Relaxed surfaces of LaP (P63/mmc)

Miller indices refer to the conventional cell with roughly a = 4.2 Å, c = 7.4 Å. A slab's termination, or an adsorbate's site, needn't be the most stable one. Unless it was free, the lattice is the bulk crystal's, which may come from another functional.

A (10-10) slab (8 La and 8 P atoms), relaxed in r2SCAN:
16
Lattice="4.2254 0 0 0 7.4221 0 0 0 29.0574" pbc="T T F"
P 0 5.567 8.195
La 2.113 3.808 9.128
La 2.113 7.326 9.128
P 0 1.856 10.168
P 2.113 5.567 11.573
La 0 0.015 12.702
La 0 3.696 12.702
P 2.113 1.856 13.933
P 0 5.567 15.125
La 2.113 3.726 16.355
La 2.113 7.407 16.355
P 0 1.856 17.484
P 2.113 5.567 18.889
La 0 0.097 19.929
La 0 3.614 19.929
P 2.113 1.856 20.863

A (11-24) slab (16 La and 16 P atoms), relaxed in r2SCAN:
32
Lattice="7.3186 0 0 0 11.2474 0 0 0 25.3991" pbc="T T F"
La 7.245 2.666 8.011
P 0.929 5.562 7.962
La 0.074 8.29 8.011
P 6.389 11.186 7.962
La 3.869 0.598 9.159
La 3.45 6.222 9.159
P 4.878 3.555 9.302
P 2.441 9.178 9.302
P 1.265 2.172 10.544
P 6.054 7.796 10.544
La 7.191 5.023 10.674
La 0.127 10.646 10.674
P 4.87 0.412 11.918
P 2.449 6.036 11.918
La 3.644 3.189 11.965
La 3.674 8.813 11.965
La 0.015 1.844 13.434
La 7.304 7.468 13.434
P 6.108 4.621 13.481
P 1.211 10.245 13.481
La 3.787 0.011 14.725
La 3.532 5.634 14.725
P 2.394 2.861 14.855
P 4.924 8.485 14.855
P 6.1 1.479 16.097
P 1.218 7.103 16.097
La 7.109 4.435 16.24
La 0.21 10.059 16.24
La 3.733 2.368 17.388
P 4.588 5.095 17.437
La 3.585 7.991 17.388
P 2.73 10.719 17.437

A (10-11) slab (20 La and 20 P atoms), relaxed in r2SCAN:
40
Lattice="8.4508 0 0 2.1127 8.2751 0 0 0 32.0503" pbc="T T F"
La 2.14 8.14 8.185
P 2.138 5.592 9.258
La 4.294 3.171 9.533
P 6.273 5.262 9.454
P 1.985 1.18 9.671
P 6.505 1.188 9.663
La 8.489 3.448 9.654
La 4.297 6.614 11.068
La 8.326 6.722 11.067
P 4.193 3.834 12.458
P 8.473 3.929 12.524
La 2.092 1.662 12.749
La 6.373 1.704 12.786
P 2.083 7.761 13.045
P 6.342 7.822 13.009
La 2.127 5.039 14.339
La 6.325 5.044 14.406
P 6.354 2.317 15.741
P 2.095 2.286 15.757
La 4.22 0.117 16.039
La 8.457 0.068 16.011
P 8.435 6.143 16.309
P 4.243 6.173 16.294
La 8.464 3.416 17.644
La 4.211 3.421 17.711
P 8.447 0.638 19.042
P 4.255 0.699 19.006
La 4.246 6.798 19.301
La 8.415 6.755 19.264
P 6.316 4.531 19.527
P 2.145 4.626 19.592
La 6.462 1.738 20.984
La 2.041 1.846 20.982
La 6.3 5.012 22.396
P 4.353 7.28 22.379
P 8.284 7.272 22.387
La 2.044 5.289 22.517
P 8.516 3.198 22.596
P 4.2 2.867 22.793
La 4.198 0.32 23.866

A (10-12) slab (12 La and 12 P atoms), relaxed in r2SCAN:
24
Lattice="4.2254 0 0 0 10.4235 0 0 0 29.5366" pbc="T T F"
P 2.113 0.515 8.055
La 0 2.491 8.239
La 2.113 7.903 8.438
P 2.113 4.943 8.683
P 0 8.268 10.366
La 0 5.209 10.787
La 2.113 0.15 10.9
P 0 2.254 11.276
P 2.113 5.765 13.042
La 2.113 2.75 13.497
La 0 7.88 13.453
P 2.113 10.097 13.921
P 0 3.188 15.616
La 0 0.112 16.039
La 2.113 5.405 16.083
P 0 7.521 16.495
P 2.113 0.608 18.261
La 0 2.712 18.637
La 2.113 8.077 18.749
P 2.113 5.018 19.171
P 0 8.343 20.854
La 0 5.382 21.099
La 2.113 0.372 21.297
P 0 2.348 21.482

A (20-21) slab (28 La and 28 P atoms), relaxed in r2SCAN:
56
Lattice="8.4508 0 0 2.1127 15.2886 0 0 0 28.0752" pbc="T T F"
La 2.118 15.15 8.193
P 2.165 5.501 8.301
P 6.287 5.488 8.325
La 4.223 3.408 8.752
La 8.456 3.65 8.827
P 1.973 1.455 9.382
P 6.485 1.458 9.364
La 8.444 7.039 9.621
La 4.225 6.967 9.651
P 2.115 12.953 9.866
P 6.331 12.745 10.111
La 4.243 10.871 10.617
La 8.44 10.896 10.63
P 2.1 8.739 11.118
P 6.351 8.755 11.06
La 4.315 14.449 11.37
La 8.359 14.465 11.364
P 4.205 4.727 11.589
P 8.466 4.826 11.606
La 2.089 2.694 12.252
La 6.358 2.719 12.264
P 4.23 0.668 13.029
P 8.439 0.624 13.062
La 2.119 6.329 13.131
La 6.333 6.31 13.185
P 4.189 11.992 13.358
P 8.487 12.007 13.361
La 2.11 9.922 14.042
La 6.341 9.945 14.034
P 4.262 7.875 14.717
P 8.415 7.86 14.714
La 6.332 13.538 14.944
La 2.118 13.558 14.891
P 2.108 3.911 15.046
P 6.35 3.955 15.013
La 4.249 1.884 15.823
La 8.431 1.86 15.811
P 8.436 15.041 16.47
P 4.245 15.14 16.486
La 4.136 5.418 16.705
La 8.542 5.403 16.711
P 2.1 11.112 17.016
P 6.351 11.128 16.957
La 8.462 8.972 17.445
La 4.208 8.996 17.458
P 2.12 7.122 17.964
P 6.335 6.914 18.209
La 4.225 12.9 18.425
La 8.458 12.828 18.454
P 4.365 3.124 18.693
P 8.304 3.121 18.711
La 6.333 0.929 19.248
La 2.115 1.171 19.323
P 2.164 14.38 19.75
P 6.286 14.366 19.775
La 6.333 4.718 19.882

A (20-23) slab (28 La and 28 P atoms), relaxed in r2SCAN:
56
Lattice="8.4508 0 0 2.1127 18.4625 0 0 0 25.9375" pbc="T T F"
La 2.111 18.271 8.181
P 6.34 11.028 8.646
La 4.254 13.043 8.575
La 8.422 13.046 8.579
P 2.11 11.057 8.691
P 2.112 15.556 8.75
P 6.335 15.107 8.929
La 2.124 8.228 9.486
La 6.333 8.183 9.473
P 1.976 0.922 9.847
P 6.475 0.923 9.848
La 4.227 2.917 10.03
P 2.132 5.303 10.15
La 8.455 3.142 10.186
P 6.313 5.284 10.151
La 4.324 16.235 10.659
La 8.35 16.232 10.66
P 4.241 8.837 11.315
P 8.441 8.842 11.341
La 2.114 11.22 11.54
La 6.335 11.188 11.505
P 4.203 13.327 11.631
P 8.475 13.328 11.628
La 4.225 5.849 12.258
La 8.454 5.953 12.264
P 6.337 17.079 12.809
P 2.113 17.114 12.945
La 2.113 0.808 12.969
La 6.338 0.808 12.969
P 4.225 2.964 12.993
P 8.451 3 13.129
La 6.335 14.125 13.674
La 2.113 14.229 13.68
P 6.314 6.75 14.31
P 2.135 6.751 14.306
La 4.224 8.858 14.397
La 8.454 8.89 14.433
P 2.097 11.241 14.623
P 6.348 11.236 14.596
La 2.014 3.844 15.279
La 6.439 3.847 15.277
P 4.206 14.776 15.788
P 8.476 14.795 15.787
La 6.334 16.937 15.752
La 2.111 17.162 15.907
P 2.25 0.694 16.091
P 6.201 0.693 16.09
La 4.214 11.851 16.452
La 8.455 11.895 16.464
P 8.454 4.971 17.009
P 4.226 4.523 17.187
P 4.228 9.021 17.246
P 8.449 9.051 17.291
La 2.084 7.035 17.362
La 6.367 7.032 17.359
La 4.227 1.807 17.757

A (11-23) slab (14 La and 14 P atoms), relaxed in r2SCAN with the first 10 atoms held:
28
Lattice="7.3186 0 0 3.6593 9.7601 0 0 0 26.4846" pbc="T T F"
La 3.659 7.094 11.435
P 2.44 4.311 11.837
La 3.659 1.528 12.238
P 8.538 8.505 12.64
La 7.319 5.722 13.041
P 6.099 2.939 13.443
La 7.319 0.156 13.845
P 4.879 7.133 14.246
La 3.659 4.35 14.648
P 2.44 1.567 15.05
La 10.829 9.641 8.355
P 9.835 7.051 8.75
La 3.713 4.257 9.246
P 5.231 1.597 9.285
P 2.245 1.175 9.468
La 7.389 8.299 9.853
P 6.03 5.641 10.344
La 7.323 2.958 10.713
P 1.131 0.088 11.038
La 7.351 8.507 15.341
P 8.583 5.687 16.031
La 7.245 2.927 16.059
P 6.046 0.213 16.567
La 3.728 7.373 16.922
P 4.918 4.247 17.529
La 3.78 1.441 17.638
P 6.193 8.433 18.139
La 7.06 5.874 18.409

A (11-22) slab (14 La and 14 P atoms), relaxed in r2SCAN with the first 12 atoms held:
28
Lattice="7.3186 0 0 0 8.5406 0 0 0 27.5741" pbc="T T F"
P 1.22 3.792 11.492
P 2.44 8.063 11.492
La 0 1.135 12.41
La 3.659 5.405 12.41
P 4.879 2.747 13.328
P 6.099 7.017 13.328
La 3.659 0.089 14.246
La 0 4.36 14.246
P 1.22 1.702 15.164
P 2.44 5.972 15.164
La 3.659 3.314 16.082
La 0 7.585 16.082
La 7.246 2.755 8.956
La 3.732 7.026 8.956
P 1.622 0.349 9.638
P 5.651 0.419 9.592
P 2.037 4.62 9.638
P 5.327 4.689 9.592
La 3.689 2.27 10.578
La 7.288 6.54 10.578
P 4.838 0.604 17.13
P 6.139 4.874 17.13
La 0.026 2.199 17.737
La 3.633 6.469 17.737
P 2.324 3.81 18.886
P 1.335 8.08 18.886
La 3.432 1.314 19.491
La 0.227 5.584 19.491

A (11-22) slab (28 La and 28 P atoms), relaxed in r2SCAN:
56
Lattice="8.5406 0 0 0 14.6371 0 0 0 28.4921" pbc="T T F"
La 2.863 0.118 9.026
La 7.188 3.628 9.024
La 2.896 7.341 9.041
La 7.12 10.841 9.044
P 0.515 1.718 9.476
P 4.771 9.241 9.485
P 4.783 2.304 9.652
P 0.498 8.67 9.674
P 4.669 12.592 9.688
P 0.4 13.008 9.68
La 6.599 0.034 10.577
La 2.321 10.931 10.595
La 2.217 3.634 10.801
La 6.472 7.34 10.827
P 8.066 4.878 11.432
P 3.779 6.097 11.441
P 8.124 12.089 11.537
P 3.858 13.526 11.543
La 1.166 14.597 12.41
La 5.405 3.624 12.503
La 1.094 7.348 12.545
La 5.4 11.017 12.458
P 7.076 1.211 13.297
P 2.762 9.773 13.335
P 2.749 2.414 13.351
P 6.973 8.558 13.387
La 0.089 3.659 14.246
La 0.089 10.978 14.246
La 4.438 14.634 14.233
La 4.281 7.322 14.259
P 5.97 4.904 15.141
P 1.746 13.398 15.105
P 1.644 6.108 15.195
P 5.957 12.183 15.157
La 7.625 14.608 15.947
La 3.314 3.695 15.989
La 3.32 10.938 16.034
La 7.553 7.358 16.082
P 4.861 8.43 16.949
P 0.595 9.867 16.955
P 4.941 1.222 17.051
P 0.654 2.441 17.06
La 6.503 3.684 17.691
La 2.247 14.615 17.665
La 2.12 7.284 17.915
La 6.398 11.024 17.897
P 3.936 5.014 18.84
P 8.319 8.948 18.812
P 4.05 9.364 18.804
P 8.221 13.285 18.818
P 8.205 5.6 19.017
P 3.948 12.714 19.007
La 1.6 11.114 19.448
La 1.531 3.691 19.468
La 5.856 7.201 19.466
La 5.823 14.615 19.452
